Relaxed structures: R-3m AgScO2(11-20) on P42/mnm TiO2(100)

2 cells of AgScO2(11-20) on 5 of TiO2(100), with [1-100] along [01-1]; the film is strained by +4.0% and −5.0% in the plane and +0.5% along its normal. The learned potential PET-MAD placed the film on the substrate, for up to three pairs of terminations. DFT then relaxed up to 6 Å on each side of the interface, with the rest of the substrate held and the rest of the film rigid, and the same atoms of each slab alone.

The interface (24 Ag, 128 O, 24 Sc and 40 Ti atoms), relaxed in r2SCAN+rVV10:
216
Lattice="2.9574 4.5875 0 -11.8296 4.5875 0 0 0 50.4" pbc="T T F"
O -2.959 1.715 6.732
O -0.002 1.715 6.732
O -8.874 6.302 6.732
O -5.917 6.302 6.732
O -2.959 6.302 6.732
Ti -4.44 2.211 7.707
Ti -1.482 2.211 7.707
Ti -10.354 6.798 7.707
Ti -7.397 6.798 7.707
Ti -4.44 6.798 7.707
O -5.912 3.413 8.489
O -2.955 3.413 8.489
O 0.003 3.413 8.489
O -8.87 8 8.489
O -5.912 8 8.489
O -1.478 1.005 9.075
O -10.35 5.592 9.075
O -7.393 5.592 9.075
O -4.435 5.592 9.075
O -1.478 5.592 9.075
Ti -8.882 4.555 9.948
Ti -5.924 4.555 9.948
Ti -2.967 4.555 9.948
Ti -0.01 4.555 9.948
Ti -8.882 9.142 9.948
O -7.394 3.74 10.843
O -4.437 3.74 10.843
O -1.479 3.74 10.843
O 1.478 3.74 10.843
O -7.394 8.327 10.843
O -2.957 1.45 11.357
O 0.001 1.45 11.357
O -8.872 6.037 11.357
O -5.914 6.037 11.357
O -2.957 6.037 11.357
Ti -4.436 2.294 12.262
Ti -1.479 2.294 12.262
Ti 1.479 2.294 12.262
Ti -7.394 6.881 12.262
Ti -4.436 6.881 12.262
O -5.915 3.192 13.16
O -2.957 3.192 13.16
O 0 3.192 13.16
O -8.872 7.779 13.16
O -5.915 7.779 13.16
O -1.479 0.898 13.658
O -10.351 5.485 13.658
O -7.394 5.485 13.658
O -4.436 5.485 13.658
O -1.479 5.485 13.658
Ti 0 0 14.556
Ti -8.872 4.588 14.556
Ti -5.915 4.588 14.556
Ti -2.957 4.588 14.556
Ti 0 4.587 14.556
O -7.394 3.689 15.454
O -4.436 3.689 15.454
O -1.479 3.689 15.454
O 1.479 3.689 15.454
O -7.394 8.277 15.454
O -2.957 1.396 15.951
O 0 1.396 15.951
O -8.872 5.983 15.951
O -5.915 5.983 15.951
O -2.957 5.983 15.951
Ti -4.436 2.294 16.849
Ti -1.479 2.294 16.849
Ti 1.479 2.294 16.849
Ti -7.394 6.881 16.849
Ti -4.436 6.881 16.849
O -5.915 3.192 17.747
O -2.957 3.192 17.747
O 0 3.192 17.747
O -8.872 7.779 17.747
O -5.915 7.779 17.747
O -1.479 0.898 18.245
O -10.351 5.485 18.245
O -7.394 5.485 18.245
O -4.436 5.485 18.245
O -1.479 5.485 18.245
Ti 0 0 19.143
Ti -8.872 4.588 19.143
Ti -5.915 4.588 19.143
Ti -2.957 4.588 19.143
Ti 0 4.587 19.143
O -7.388 3.714 19.994
O -4.419 3.717 20.016
O -7.411 8.311 20.029
O -1.464 3.69 20.061
O 1.46 3.673 20.053
O -2.91 1.401 20.54
O -5.978 6.016 20.548
O -2.953 6.019 20.477
O -0.004 1.37 20.63
O -8.89 5.982 20.643
Ti -4.469 2.235 21.345
Ti -1.448 2.234 21.433
Ti -4.549 6.917 21.373
Ti -10.271 6.89 21.484
Ti -7.405 6.934 21.638
O -5.861 3.27 22.233
O -2.952 3.227 22.303
O -8.932 7.894 22.341
O -5.899 7.89 22.27
O -0.048 3.231 22.374
O -4.414 5.629 22.696
O -1.444 5.613 22.76
O -7.367 5.646 23.004
O -1.507 1.027 23.068
O -10.359 5.615 23.125
Ti -2.955 4.632 23.413
Ti -5.926 4.47 23.593
Ti 0.02 4.429 23.76
Ti 0.022 0.125 23.917
Ti -8.924 4.455 24.038
O -7.298 3.636 24.448
O -7.439 8.01 24.48
O 1.388 3.591 24.645
O -1.576 4.234 24.741
O -4.378 4.285 24.662
O -8.911 5.333 25.741
O 0.161 0.402 25.836
Sc -8.921 7.325 26.008
Ag -1.491 1.512 26.344
Sc -3.06 4.604 26.376
O -3.135 6.591 26.41
O -3.14 2.583 26.529
Ag -7.399 3.671 26.748
O -7.544 7.495 27.54
Sc -10.378 4.986 27.588
O -10.192 7.049 27.589
Sc -4.668 2.408 27.756
Ag -0.042 3.704 27.827
Ag -6 6.031 27.757
O -4.549 4.53 27.856
O -1.725 4.888 27.933
O -11.724 4.734 29.184
O -9.053 5.119 29.214
Ag -1.578 1.421 29.335
Sc -8.895 7.217 29.26
Sc -3.15 4.764 29.422
O -3.222 2.683 29.452
Ag -7.51 3.714 29.484
O -3.052 6.869 29.467
O 1.544 2.398 30.846
Ag -0.103 3.696 30.921
Sc -10.457 4.905 30.893
O -7.601 7.402 30.883
Sc -4.571 2.508 30.956
O -4.505 4.628 31.007
O -1.723 4.992 30.987
Ag -6.036 6.02 30.956
O -0.009 0.06 32.533
Ag -1.601 1.42 32.532
O -5.923 2.353 32.533
O -3.2 2.773 32.532
Ag -7.516 3.714 32.532
Sc -3.08 4.857 32.532
O -9.115 5.067 32.532
Sc -8.995 7.151 32.532
O 1.47 2.353 34.14
Sc -4.559 2.564 34.139
Ag -0.123 3.714 34.14
O -4.445 4.647 34.14
Sc -10.474 4.857 34.139
O -1.721 5.067 34.139
Ag -6.037 6.008 34.14
O -7.636 7.361 34.139
O -0.009 0.06 35.748
Ag -1.601 1.42 35.747
O -5.923 2.353 35.748
O -3.2 2.773 35.747
Ag -7.516 3.714 35.747
Sc -3.08 4.857 35.747
O -9.115 5.067 35.747
Sc -8.995 7.151 35.747
O 1.47 2.353 37.355
Sc -4.559 2.564 37.354
Ag -0.123 3.714 37.355
O -4.445 4.647 37.355
Sc -10.474 4.857 37.354
O -1.721 5.067 37.354
Ag -6.037 6.008 37.355
O -7.636 7.361 37.354
O -0.009 0.06 38.963
Ag -1.601 1.42 38.963
O -5.923 2.353 38.963
O -3.2 2.773 38.962
Ag -7.516 3.714 38.963
Sc -3.08 4.857 38.962
O -9.115 5.067 38.962
Sc -8.995 7.151 38.962
Sc -4.561 2.563 40.515
Ag -0.125 3.712 40.521
Sc -10.476 4.857 40.515
Ag -6.04 6.006 40.521
O 1.475 2.361 40.553
O -4.44 4.655 40.553
O -1.728 5.061 40.554
O -7.642 7.354 40.554
Ag -1.606 1.419 42.057
Ag -7.521 3.713 42.057
O -0.016 0.073 42.153
O -5.931 2.367 42.153
O -3.198 2.761 42.155
O -9.113 5.055 42.155
Sc -3.083 4.857 42.263
Sc -8.998 7.151 42.263
Sc -4.565 2.565 43.587
Ag -0.125 3.717 43.575
Sc -10.48 4.859 43.587
Ag -6.04 6.011 43.575
O 1.352 2.263 43.684
O -4.563 4.557 43.684
O -1.611 5.161 43.687
O -7.526 7.455 43.687

The strained slab of R-3m AgScO2(11-20) alone (24 Ag, 48 O and 24 Sc atoms), relaxed in r2SCAN+rVV10:
96
Lattice="2.9574 4.5875 0 -11.8296 4.5875 0 0 0 30.72" pbc="T T F"
O -3.074 2.869 6.624
O 2.836 4.554 6.626
O -8.989 5.162 6.624
O -3.079 6.848 6.626
Ag -1.597 1.418 6.735
Ag -7.512 3.712 6.735
Sc -3.077 4.859 6.725
Sc -8.991 7.152 6.725
Sc -4.554 2.564 8.04
Sc -10.468 4.858 8.04
O 1.472 2.369 8.156
O -4.442 4.662 8.156
O -1.708 5.053 8.154
O -7.623 7.347 8.154
Ag -0.118 3.711 8.253
Ag -6.033 6.005 8.253
O 0.003 0.07 9.748
O -5.912 2.364 9.748
O -3.194 2.763 9.746
O -9.108 5.057 9.746
Ag -1.595 1.416 9.777
Ag -7.51 3.71 9.777
Sc -3.074 4.857 9.792
Sc -8.989 7.151 9.792
Sc -4.552 2.563 11.329
Sc -10.466 4.857 11.329
O -1.706 5.048 11.35
O -7.621 7.342 11.35
O 1.477 2.37 11.352
Ag -0.114 3.71 11.37
O -4.438 4.664 11.352
Ag -6.029 6.003 11.37
O 0.002 0.058 12.948
Ag -1.591 1.418 12.948
O -5.912 2.351 12.948
O -3.189 2.771 12.947
Ag -7.505 3.712 12.948
Sc -3.069 4.855 12.947
O -9.104 5.065 12.947
Sc -8.984 7.149 12.947
O 1.481 2.351 14.556
Sc -4.548 2.562 14.555
Ag -0.112 3.712 14.556
O -4.434 4.645 14.556
Sc -10.463 4.855 14.555
O -1.71 5.065 14.555
Ag -6.027 6.006 14.556
O -7.625 7.359 14.555
O 0.002 0.058 16.164
Ag -1.591 1.418 16.163
O -5.912 2.351 16.164
O -3.189 2.771 16.163
Ag -7.505 3.712 16.163
Sc -3.069 4.855 16.163
O -9.104 5.065 16.163
Sc -8.984 7.149 16.163
O 1.481 2.351 17.771
Sc -4.548 2.562 17.77
Ag -0.112 3.712 17.771
O -4.434 4.645 17.771
Sc -10.463 4.855 17.77
O -1.71 5.065 17.77
Ag -6.027 6.006 17.771
O -7.625 7.359 17.77
O 0.002 0.058 19.379
Ag -1.591 1.418 19.379
O -5.912 2.351 19.379
O -3.189 2.771 19.378
Ag -7.505 3.712 19.379
Sc -3.069 4.855 19.378
O -9.104 5.065 19.378
Sc -8.984 7.149 19.378
Sc -4.55 2.561 20.931
Ag -0.114 3.71 20.937
Sc -10.465 4.855 20.931
Ag -6.029 6.004 20.937
O 1.486 2.359 20.969
O -4.429 4.653 20.969
O -1.717 5.059 20.97
O -7.631 7.352 20.97
Ag -1.595 1.417 22.473
Ag -7.51 3.711 22.473
O -0.005 0.071 22.569
O -5.92 2.365 22.569
O -3.187 2.759 22.571
O -9.102 5.053 22.571
Sc -3.073 4.856 22.679
Sc -8.988 7.149 22.679
Sc -4.554 2.563 24.003
Ag -0.114 3.715 23.99
Sc -10.469 4.856 24.003
Ag -6.029 6.009 23.99
O 1.363 2.261 24.1
O -4.552 4.555 24.1
O -1.6 5.159 24.103
O -7.515 7.452 24.103
